Relaxed structures from a DFT study of interstitial H near the interface of orthorhombic Hf0.5Zr0.5O2(100) on amorphous SiO2

They can include metastable forms and reference structures, such as a clean host or a free molecule. Learned potentials proposed many of the starting structures, and made any amorphous part.

A periodic cell (HHf25O174Si37Zr25, charge -1), relaxed in r2SCAN:
262
Lattice="11.3069 0 0 0.0483 11.343 0 0 0 25.8547" pbc="T T T"
O 9.746 7.968 0.036
O 2.951 5.993 0.052
O 11.259 10.201 0.085
O 6.768 1.07 0.18
O 5.008 7.64 0.186
O 7.324 8.851 0.205
O 9.353 1.888 0.277
O 0.43 6.78 0.287
O 4.941 4.144 0.363
O 2.506 10.902 0.374
Zr 9.169 4.128 0.945
Zr 2.417 1.823 0.985
Hf 1.207 5.023 1.045
Hf 3.611 9.275 1.026
Zr 4.646 5.843 1.287
Zr 11.332 8.541 1.269
Zr 6.848 10.675 1.292
Hf 10.48 0.587 1.44
Hf 5.928 2.795 1.352
Hf 8.236 7.407 1.385
O 8.818 10.767 1.729
O 4.264 1.627 1.777
O 10.969 3.732 1.847
O 6.597 6.231 1.875
O 1.943 8.445 1.873
O 7.688 3.326 2.426
O 5.272 10.102 2.368
O 0.935 1.061 2.465
O 2.039 3.353 2.493
O 2.97 5.557 2.453
O 8.896 5.609 2.59
O 4.253 7.837 2.636
O 9.864 7.938 2.575
O 11.037 10.217 2.711
O 6.486 1.02 2.753
O 0.643 6.228 2.919
O 7.461 8.809 2.882
O 5.265 4.116 2.952
O 9.79 1.633 3.092
O 3.006 10.752 3.063
Zr 4.584 0.546 3.63
Zr 0.264 2.838 3.636
Zr 7.089 5.145 3.645
Zr 2.489 7.316 3.628
Zr 9.257 9.719 3.732
Hf 7.95 1.835 4.014
Hf 3.405 4.173 4.015
Hf 10.291 6.308 4.044
Hf 5.684 8.646 3.959
Hf 1.256 10.858 4.004
H 4.358 5.88 4.214
O 3.522 2.027 4.473
O 10.352 4.228 4.521
O 1.237 8.755 4.489
O 8.109 11.148 4.532
O 6.236 6.747 4.588
O 0.495 1.259 5.042
O 9.511 8.095 5.035
O 5.054 10.364 5.034
O 7.263 3.575 5.062
O 2.483 5.837 5.165
O 3.95 8.08 5.212
O 6.171 1.32 5.335
O 1.664 3.533 5.255
O 8.527 5.779 5.25
O 10.703 10.364 5.293
O 7.003 8.941 5.676
O 2.468 11.083 5.732
O 9.159 2.019 5.76
O 4.613 4.206 5.761
O 0.056 6.512 5.796
Zr 4.538 6.268 6.131
Zr 2.307 1.809 6.283
Zr 9.099 4.074 6.316
Zr 0.041 8.601 6.284
Zr 6.847 10.936 6.303
Hf 8.02 7.407 6.525
Hf 10.36 0.629 6.62
Hf 3.649 9.673 6.615
Hf 5.846 2.874 6.68
Hf 1.308 5.129 6.696
O 6.361 6.203 7.114
O 1.909 8.562 7.116
O 4.126 1.732 7.204
O 10.918 3.953 7.198
O 8.669 10.869 7.194
O 0.813 1.129 7.616
O 9.817 7.965 7.625
O 7.61 3.431 7.738
O 3.134 5.662 7.69
O 5.39 10.259 7.666
O 11.018 10.207 7.839
O 8.732 5.696 7.855
O 4.255 8.016 7.868
O 6.51 1.175 7.998
O 1.969 3.394 7.966
O 7.469 8.555 8.316
O 9.749 1.75 8.443
O 0.723 6.293 8.364
O 3.048 10.813 8.384
O 5.223 3.934 8.453
Zr 6.904 5.236 8.914
Zr 2.506 7.438 8.863
Zr 9.183 9.735 8.875
Zr 4.722 0.649 8.979
Zr 0.155 2.883 8.979
Hf 1.199 10.832 9.145
Hf 10.164 6.442 9.166
Hf 3.403 4.063 9.347
Hf 5.672 8.717 9.283
Hf 7.916 1.943 9.366
O 5.662 6.624 9.697
O 1.205 8.78 9.654
O 10.28 4.374 9.826
O 3.502 1.981 10.002
O 8.256 11.289 9.981
O 0.606 1.211 10.137
O 9.583 8.167 10.234
O 2.705 5.841 10.269
O 5.134 10.472 10.275
O 7.278 3.718 10.438
O 8.381 6 10.412
O 10.686 10.388 10.364
O 3.87 8.22 10.566
O 6.166 1.472 10.654
O 1.573 3.56 10.651
O 7.009 8.967 10.947
O 11.28 6.564 11.025
O 4.635 4.311 11.072
O 2.25 10.851 11.138
O 9.155 2.227 11.155
Zr 0.127 8.679 11.439
Zr 2.164 1.568 11.53
Zr 9.025 4.306 11.5
Zr 4.438 6.419 11.464
Hf 9.989 0.43 11.667
Zr 6.736 10.977 11.691
Hf 8.224 7.584 11.839
Hf 1.21 5.293 11.857
Hf 5.891 3.066 12.124
O 6.374 6.401 12.171
O 1.814 8.247 12.31
Hf 3.347 9.521 12.306
O 10.849 4.019 12.525
O 0.251 1.504 12.634
O 8.464 11.13 12.607
O 2.983 5.832 12.854
O 9.877 8.218 12.889
O 10.983 10.36 12.947
O 3.462 1.021 12.988
O 8.771 5.839 13.008
O 5.153 10.407 13.106
O 6.077 1.29 13.167
O 4.604 7.766 13.207
O 1.879 3.298 13.29
O 7.436 3.835 13.254
Si 0.263 2.9 13.421
O 7.28 8.322 13.542
O 4.524 3.45 13.606
Si 6.099 7.27 13.583
Si 4.782 0.522 13.799
O 0.77 5.879 13.792
Si 10.332 9.316 14.015
Si 7.805 5.183 14.157
O 2.697 9.888 14.181
Si 2.249 6.148 14.339
Si 3.147 3.534 14.401
O 6.486 6.058 14.637
O 0.291 8.754 14.837
O 11.016 2.724 14.882
O 9.2 9.643 15.128
O 2.862 4.91 15.197
O 2.512 7.466 15.215
Si 1.865 8.958 15.186
O 4.74 0.676 15.431
O 2.847 2.373 15.5
O 8.694 5.002 15.495
O 0.361 0.318 15.966
Si 11.064 1.791 16.197
Si 4.088 1.841 16.383
O 5.059 3.151 16.546
O 9.516 7.383 16.451
O 9.516 1.589 16.62
Si 9.217 8.976 16.617
Si 9.413 5.793 16.722
O 1.783 9.581 16.707
O 10.813 5.042 17.055
Si 0.546 10.528 17.146
O 0.554 2.657 17.307
O 7.499 3.078 17.35
O 7.789 9.179 17.412
O 10.447 9.719 17.394
Si 6.034 3.587 17.76
O 3.663 1.417 17.899
Si 8.712 2.183 17.883
Si 11.1 3.836 18.115
O 6.087 5.17 18.133
O 8.634 5.583 18.107
O 0.792 0.047 18.494
O 8.109 0.949 18.717
O 9.753 3.12 18.713
Si 7.088 8.932 18.88
Si 7.329 5.819 18.99
O 5.552 2.768 19.067
O 5.477 9.101 19.167
O 0.697 4.347 19.324
O 7.307 7.392 19.27
Si 4.246 1.864 19.366
O 1.331 6.913 19.673
O 7.822 9.946 19.903
Si 8.47 0.052 20.007
O 0.617 9.392 19.994
Si 0.342 10.967 19.975
O 10.091 11.232 20.141
O 4.713 0.548 20.153
O 3.291 2.667 20.42
O 7.46 5.056 20.4
Si 1.187 5.453 20.365
O 3.121 8.735 20.439
Si 1.577 8.253 20.555
Si 4.73 8.816 20.604
O 2.643 5.105 20.939
O 1.023 0.427 21.154
O 5.086 4.353 21.247
O 7.98 0.849 21.296
O 5.277 7.461 21.306
Si 3.568 3.911 21.467
O 0.18 5.561 21.631
Si 4.704 0.174 21.736
Si 6.603 4.608 21.693
O 5.109 9.952 21.701
O 1.032 7.991 22.061
O 7.259 3.251 22.246
O 3.278 0.407 22.395
Si 7.254 1.659 22.453
Si 1.707 0.641 22.593
O 5.75 1.082 22.568
O 6.556 5.777 22.814
Si 0.456 6.655 22.808
Si 5.529 7.034 22.855
O 3.357 3.682 23.059
O 1.403 2.121 23.179
O 4.132 6.7 23.567
O 10.423 6.783 23.688
O 6.232 8.229 23.71
O 1.247 10.895 23.69
O 8.109 1.396 23.801
O 1.659 6.244 23.779
Si 2.506 2.85 24.175
Si 2.877 6.955 24.593
O 3.321 1.73 24.982
O 2.735 8.481 25.107
Si 5.938 8.679 25.219
Si 7.962 1.905 25.306
Si 10.243 6.434 25.284
Si 1.179 11.051 25.287
O 1.884 3.578 25.541
O 10.714 4.808 25.534
O 7.478 3.412 25.639
O 5.261 10.102 25.602
O 0.613 1.178 25.786
O 8.664 5.908 25.821

A periodic cell (HHf25O174Si37Zr25, charge +1), relaxed in r2SCAN:
262
Lattice="11.3069 0 0 0.0483 11.343 0 0 0 25.8547" pbc="T T T"
O 11.134 10.312 0.029
O 2.864 5.973 0.139
O 6.729 1.033 0.161
O 4.928 7.576 0.172
O 9.302 1.871 0.285
O 0.316 6.786 0.295
O 7.25 8.821 0.25
O 2.42 10.834 0.315
O 4.831 4.024 0.368
Hf 3.436 9.116 0.767
Zr 9.102 4.116 0.936
Hf 1.058 4.963 0.903
Zr 2.459 1.867 0.965
Zr 4.665 5.744 1.236
Zr 11.232 8.629 1.167
Zr 6.827 10.668 1.292
Hf 5.946 2.754 1.363
Hf 8.226 7.38 1.399
Hf 10.473 0.633 1.456
O 8.788 10.756 1.748
O 4.27 1.572 1.816
O 10.915 3.682 1.813
O 6.583 6.177 1.818
O 1.807 8.425 1.802
O 7.718 3.361 2.429
O 2.053 3.476 2.412
O 0.988 1.101 2.507
O 8.896 5.632 2.575
O 9.905 7.938 2.556
O 5.423 10.229 2.575
O 6.546 1.129 2.741
O 3.31 5.676 2.688
O 4.077 8.166 2.657
O 11.017 10.26 2.696
O 0.716 6.115 2.927
O 7.481 8.661 2.949
O 5.297 4.03 2.973
O 9.82 1.643 3.125
O 3.004 10.762 3.123
H 3.366 9.872 3.247
Zr 0.289 2.91 3.621
Zr 2.401 7.351 3.608
Zr 4.761 0.639 3.708
Zr 7.059 5.145 3.654
Zr 9.236 9.714 3.729
Hf 8.002 1.869 4.034
Hf 3.442 4.127 4.027
Hf 10.31 6.322 4.013
Hf 5.656 8.644 3.993
Hf 1.14 10.96 4.07
O 5.816 6.576 4.432
O 3.488 2.023 4.46
O 10.327 4.259 4.507
O 1.257 8.845 4.481
O 8.078 11.14 4.52
O 0.467 1.357 5.073
O 7.299 3.596 5.063
O 2.751 5.858 5.123
O 9.578 8.125 5.055
O 5.024 10.4 5.091
O 1.691 3.599 5.225
O 8.479 5.865 5.214
O 6.17 1.34 5.315
O 3.953 8.125 5.268
O 10.712 10.428 5.281
O 4.696 4.292 5.703
O 0.193 6.555 5.705
O 6.975 8.865 5.668
O 9.15 2.046 5.789
O 2.414 11.113 5.756
Zr 2.312 1.843 6.313
Zr 9.11 4.125 6.321
Zr 4.573 6.394 6.293
Zr 0.081 8.657 6.287
Zr 6.856 10.932 6.323
Hf 8.128 7.461 6.601
Hf 3.642 9.725 6.644
Hf 10.358 0.682 6.664
Hf 5.861 2.928 6.686
Hf 1.371 5.172 6.67
O 6.436 6.263 7.093
O 1.928 8.576 7.126
O 4.147 1.765 7.185
O 10.957 4.005 7.164
O 8.683 10.86 7.178
O 0.833 1.169 7.63
O 9.901 7.984 7.643
O 7.63 3.472 7.732
O 3.156 5.693 7.698
O 5.417 10.267 7.689
O 8.785 5.729 7.846
O 11.038 10.252 7.839
O 2.002 3.43 7.942
O 4.281 8.02 7.869
O 6.537 1.198 7.973
O 0.757 6.295 8.345
O 7.516 8.586 8.324
O 9.769 1.786 8.439
O 5.239 3.985 8.421
O 3.069 10.848 8.394
Zr 6.949 5.261 8.932
Zr 2.513 7.467 8.902
Zr 9.217 9.766 8.911
Zr 4.759 0.675 8.992
Zr 0.192 2.924 8.978
Hf 10.218 6.456 9.198
Hf 1.218 10.864 9.168
Hf 5.704 8.741 9.31
Hf 7.935 1.965 9.375
Hf 3.428 4.075 9.373
O 1.206 8.801 9.649
O 5.693 6.642 9.681
O 10.307 4.39 9.826
O 3.526 2.001 9.995
O 8.274 11.309 9.966
O 0.623 1.25 10.135
O 9.614 8.188 10.242
O 2.728 5.86 10.271
O 5.148 10.497 10.285
O 7.302 3.741 10.422
O 8.415 6.015 10.411
O 10.713 10.417 10.38
O 3.899 8.24 10.548
O 6.187 1.491 10.637
O 1.605 3.581 10.64
O 7.037 8.986 10.939
O 11.318 6.58 11.029
O 4.665 4.332 11.059
O 2.248 10.866 11.135
O 9.163 2.238 11.16
Zr 2.183 1.582 11.543
Zr 9.044 4.316 11.517
Zr 4.455 6.442 11.47
Zr 0.154 8.704 11.468
Hf 10.016 0.449 11.694
Zr 6.755 10.993 11.704
Hf 1.235 5.301 11.88
Hf 8.25 7.598 11.854
Hf 5.906 3.078 12.134
O 6.393 6.424 12.161
O 1.856 8.254 12.287
Hf 3.372 9.553 12.327
O 10.87 4.021 12.533
O 0.281 1.511 12.633
O 8.483 11.14 12.605
O 3.018 5.831 12.857
O 9.906 8.221 12.894
O 3.488 0.991 12.972
O 8.786 5.848 13.01
O 10.995 10.364 12.967
O 5.196 10.408 13.115
O 6.098 1.298 13.154
O 7.452 3.85 13.238
O 4.624 7.789 13.193
O 1.898 3.299 13.289
Si 0.282 2.901 13.439
O 7.301 8.339 13.534
O 4.531 3.438 13.59
Si 6.117 7.289 13.581
Si 4.811 0.523 13.806
O 0.806 5.881 13.799
Si 10.356 9.309 14.04
Si 7.816 5.191 14.163
O 2.716 9.89 14.183
Si 3.165 3.522 14.411
Si 2.288 6.141 14.35
O 6.497 6.071 14.627
O 0.33 8.731 14.822
O 11.03 2.686 14.888
O 9.223 9.618 15.149
O 2.892 4.899 15.202
O 2.566 7.463 15.205
Si 1.897 8.944 15.191
O 4.767 0.678 15.428
O 2.858 2.35 15.487
O 8.696 4.98 15.493
O 0.36 0.267 15.98
Si 11.059 1.741 16.201
Si 4.096 1.83 16.388
O 9.542 7.344 16.432
O 9.507 1.55 16.603
O 5.049 3.153 16.551
Si 9.233 8.93 16.636
Si 9.428 5.76 16.726
O 1.813 9.547 16.709
O 10.818 4.987 17.041
Si 0.564 10.475 17.157
O 0.552 2.595 17.315
O 7.497 3.062 17.322
O 7.806 9.117 17.432
O 10.474 9.655 17.41
Si 6.04 3.571 17.761
O 3.668 1.39 17.892
Si 8.696 2.151 17.862
Si 11.094 3.784 18.108
O 8.65 5.571 18.113
O 6.104 5.148 18.152
O 0.883 11.292 18.518
O 8.069 0.924 18.69
O 9.741 3.079 18.7
Si 7.09 8.888 18.899
Si 7.35 5.79 19.008
O 5.565 2.733 19.061
O 5.474 9.04 19.174
O 0.699 4.299 19.309
O 7.321 7.358 19.324
Si 4.255 1.835 19.357
O 1.288 6.883 19.681
O 7.801 9.93 19.91
Si 8.446 0.038 19.982
Si 0.318 10.928 19.987
O 0.552 9.354 20.148
O 10.071 11.233 20.089
O 4.704 0.516 20.152
O 3.3 2.649 20.405
O 7.491 5.01 20.411
Si 1.155 5.412 20.351
O 3.093 8.711 20.402
Si 1.566 8.205 20.583
Si 4.699 8.771 20.594
O 2.6 5.075 20.969
O 0.989 0.454 21.127
O 5.076 4.384 21.198
O 7.97 0.843 21.275
O 5.195 7.411 21.332
Si 3.575 3.897 21.436
O 0.123 5.498 21.606
Si 4.681 0.128 21.728
Si 6.593 4.583 21.678
O 5.071 9.904 21.699
O 1.138 7.859 22.119
O 7.193 3.215 22.264
O 3.252 0.369 22.391
Si 7.224 1.621 22.435
Si 1.684 0.647 22.552
O 5.736 1.012 22.578
O 6.545 5.744 22.816
Si 0.439 6.551 22.797
Si 5.48 6.964 22.86
O 3.421 3.633 23.039
O 1.409 2.128 23.151
O 4.105 6.544 23.602
O 10.403 6.762 23.665
O 6.148 8.176 23.734
O 1.171 10.939 23.668
O 8.091 1.372 23.788
O 1.583 6.027 23.815
Si 2.528 2.829 24.127
Si 2.812 6.775 24.561
O 3.306 1.701 24.979
O 2.618 8.34 24.969
Si 10.178 6.439 25.249
Si 5.889 8.627 25.241
Si 7.924 1.873 25.284
Si 1.098 11.124 25.252
O 1.886 3.572 25.477
O 10.675 4.785 25.497
O 7.426 3.378 25.647
O 5.171 10.03 25.66
O 0.614 1.244 25.833
O 8.633 5.889 25.802
O 9.656 7.986 25.837

A periodic cell (HHf25O174Si37Zr25, charge -1), relaxed in r2SCAN:
262
Lattice="11.3069 0 0 0.0483 11.343 0 0 0 25.8547" pbc="T T T"
O 2.97 6.016 0.075
O 5.071 7.598 0.11
O 11.249 10.094 0.065
O 6.767 1.033 0.182
O 9.353 1.839 0.247
O 7.357 8.87 0.175
O 5.042 4.236 0.293
O 0.263 6.478 0.341
O 2.504 10.754 0.348
Zr 9.2 4.102 0.849
Hf 3.632 9.097 0.841
Zr 2.453 1.543 1.201
Hf 1.396 4.964 1.169
Zr 11.29 8.398 1.231
Hf 5.978 2.858 1.273
Zr 4.685 5.851 1.313
Zr 6.783 10.647 1.32
Hf 10.438 0.509 1.379
Hf 8.219 7.407 1.377
O 1.931 8.378 1.718
O 4.367 1.812 1.817
O 11 3.874 1.826
O 8.774 10.724 1.755
O 6.598 6.283 1.898
O 7.635 3.365 2.424
O 5.108 10.15 2.35
O 0.724 1.098 2.45
O 2.991 5.542 2.496
O 4.254 7.787 2.544
O 2.036 3.27 2.58
O 8.886 5.636 2.599
O 9.806 7.956 2.579
O 6.534 0.983 2.747
O 11.053 10.166 2.663
O 2.849 0.185 2.877
O 5.227 4.23 2.933
O 7.372 8.846 2.883
O 9.72 1.676 3.035
O 0.657 6.351 2.953
Zr 4.657 0.654 3.631
Zr 0.178 2.83 3.609
Zr 7.07 5.165 3.64
Zr 2.425 7.5 3.611
H 2.835 9.459 3.658
Zr 9.27 9.744 3.712
Hf 5.589 8.645 3.919
Hf 1.316 10.784 3.94
Hf 7.946 1.855 4.005
Hf 3.406 4.13 4.016
Hf 10.277 6.351 4.024
O 10.315 4.281 4.513
O 5.844 6.605 4.485
O 0.974 8.686 4.477
O 3.652 2.14 4.598
O 8.117 11.148 4.553
O 0.54 1.281 5.018
O 5.042 10.402 4.995
O 7.278 3.588 5.053
O 2.744 5.874 5.06
O 9.498 8.131 5.07
O 8.439 5.859 5.243
O 6.196 1.33 5.348
O 1.659 3.59 5.253
O 3.946 8.11 5.269
O 10.695 10.421 5.267
O 9.2 2.065 5.734
O 4.7 4.339 5.715
O 6.925 8.859 5.655
O 2.476 11.095 5.683
O 0.092 6.508 5.786
Zr 2.297 1.838 6.265
Zr 9.099 4.124 6.294
Zr 4.575 6.382 6.267
Zr 11.327 8.644 6.293
Zr 6.855 10.913 6.279
Hf 10.376 0.662 6.585
Hf 1.343 5.168 6.641
Hf 8.081 7.468 6.583
Hf 3.651 9.716 6.6
Hf 5.83 2.919 6.651
O 6.413 6.282 7.131
O 1.912 8.589 7.097
O 4.123 1.778 7.221
O 10.939 4.002 7.178
O 8.672 10.883 7.183
O 0.818 1.159 7.601
O 7.601 3.467 7.713
O 3.122 5.7 7.678
O 9.844 7.992 7.661
O 5.389 10.278 7.657
O 11.02 10.252 7.833
O 1.983 3.425 7.95
O 8.763 5.721 7.856
O 4.263 8.025 7.873
O 6.518 1.196 7.997
O 7.485 8.627 8.325
O 9.753 1.792 8.43
O 5.221 4 8.426
O 0.738 6.305 8.359
O 3.049 10.848 8.368
Zr 6.928 5.258 8.917
Zr 2.488 7.468 8.867
Zr 9.2 9.786 8.89
Zr 4.735 0.681 8.965
Zr 0.163 2.923 8.953
Hf 1.204 10.87 9.137
Hf 10.192 6.464 9.182
Hf 7.922 1.969 9.347
Hf 3.407 4.08 9.348
Hf 5.681 8.75 9.293
O 1.195 8.809 9.642
O 5.686 6.655 9.696
O 10.297 4.399 9.832
O 3.522 2.011 10.008
O 8.273 11.321 9.991
O 0.629 1.252 10.116
O 9.592 8.2 10.244
O 2.721 5.866 10.261
O 5.139 10.502 10.271
O 7.291 3.741 10.419
O 8.397 6.022 10.414
O 10.701 10.428 10.369
O 1.589 3.589 10.646
O 3.878 8.247 10.563
O 6.177 1.498 10.654
O 11.301 6.593 11.026
O 7.01 8.99 10.956
O 4.652 4.336 11.064
O 2.249 10.871 11.127
O 9.155 2.249 11.159
Zr 0.133 8.714 11.444
Zr 2.171 1.59 11.522
Zr 9.035 4.322 11.502
Zr 4.451 6.444 11.458
Hf 9.979 0.454 11.676
Zr 6.735 11.003 11.695
Hf 8.233 7.604 11.843
Hf 1.222 5.312 11.858
Hf 5.896 3.081 12.119
O 6.386 6.415 12.17
O 1.824 8.271 12.3
Hf 3.352 9.55 12.304
O 10.86 4.036 12.53
O 0.257 1.52 12.619
O 8.461 11.151 12.617
O 2.997 5.847 12.847
O 9.893 8.226 12.891
O 3.458 1.014 12.985
O 8.781 5.852 13.01
O 10.978 10.377 12.957
O 5.164 10.417 13.106
O 6.071 1.304 13.167
O 7.445 3.847 13.242
O 4.616 7.779 13.204
O 1.891 3.305 13.286
Si 0.275 2.91 13.419
O 7.292 8.332 13.547
O 4.527 3.452 13.598
Si 6.109 7.28 13.584
Si 4.779 0.528 13.803
O 0.788 5.889 13.793
Si 10.345 9.319 14.024
Si 7.815 5.189 14.156
O 2.709 9.898 14.183
Si 2.269 6.155 14.337
Si 3.156 3.535 14.403
O 6.499 6.066 14.636
O 0.311 8.757 14.832
O 11.043 2.714 14.881
O 9.213 9.622 15.141
O 2.881 4.915 15.192
O 2.535 7.473 15.21
Si 1.883 8.962 15.188
O 4.729 0.668 15.435
O 2.852 2.377 15.502
O 8.704 4.981 15.49
O 0.361 0.297 15.981
Si 11.076 1.779 16.195
Si 4.08 1.829 16.397
O 9.548 7.349 16.45
O 9.523 1.603 16.602
O 5.071 3.122 16.56
Si 9.238 8.94 16.624
Si 9.427 5.76 16.725
O 1.799 9.574 16.712
O 10.824 5.008 17.064
Si 0.555 10.509 17.162
O 0.574 2.629 17.309
O 7.5 3.035 17.404
O 7.807 9.122 17.413
O 10.463 9.687 17.404
Si 6.03 3.549 17.787
O 3.641 1.41 17.911
Si 8.737 2.152 17.897
Si 11.125 3.805 18.127
O 6.083 5.138 18.133
O 8.634 5.546 18.099
O 0.798 0.014 18.516
O 8.18 0.88 18.704
O 9.78 3.088 18.728
Si 7.117 8.879 18.886
Si 7.332 5.771 18.991
O 5.527 2.74 19.093
O 5.509 9.063 19.165
O 0.746 4.311 19.32
O 7.327 7.341 19.29
Si 4.222 1.831 19.392
O 1.414 6.857 19.688
O 7.867 9.886 19.901
O 0.653 9.34 20.008
Si 0.376 10.917 20.004
Si 8.559 11.336 20.009
O 4.681 0.495 20.153
O 10.126 11.174 20.198
O 7.447 4.971 20.379
Si 1.223 5.402 20.385
O 3.156 8.72 20.44
O 3.287 2.612 20.478
Si 1.625 8.206 20.565
Si 4.764 8.78 20.602
O 2.642 5.027 21.031
O 1.073 0.384 21.168
O 7.975 0.799 21.27
O 5.089 4.27 21.334
O 5.289 7.41 21.29
Si 3.567 3.829 21.563
O 0.164 5.537 21.605
Si 4.711 0.128 21.739
Si 6.625 4.537 21.701
O 5.154 9.914 21.698
O 1.096 7.93 22.073
O 7.309 3.195 22.255
O 3.305 0.338 22.448
Si 7.27 1.602 22.442
O 5.755 1.057 22.549
Si 1.73 0.58 22.628
O 6.623 5.737 22.788
Si 0.462 6.606 22.799
Si 5.566 6.964 22.828
O 3.36 3.57 23.15
O 1.417 2.031 23.263
O 4.178 6.568 23.535
O 10.429 6.797 23.658
O 6.264 8.182 23.66
O 1.249 10.801 23.682
O 8.112 1.291 23.786
O 1.654 6.136 23.769
Si 2.482 2.779 24.301
Si 2.903 6.838 24.522
O 2.77 8.39 24.954
O 3.293 1.681 25.147
O 10.369 4.621 25.187
Si 10.142 6.301 25.205
Si 6.002 8.658 25.161
Si 7.963 1.84 25.277
Si 1.165 10.956 25.277
O 7.484 3.352 25.573
O 1.837 3.602 25.579
O 5.272 10.055 25.552
O 0.634 1.075 25.805
O 8.557 5.921 25.848
O 9.752 7.895 25.848
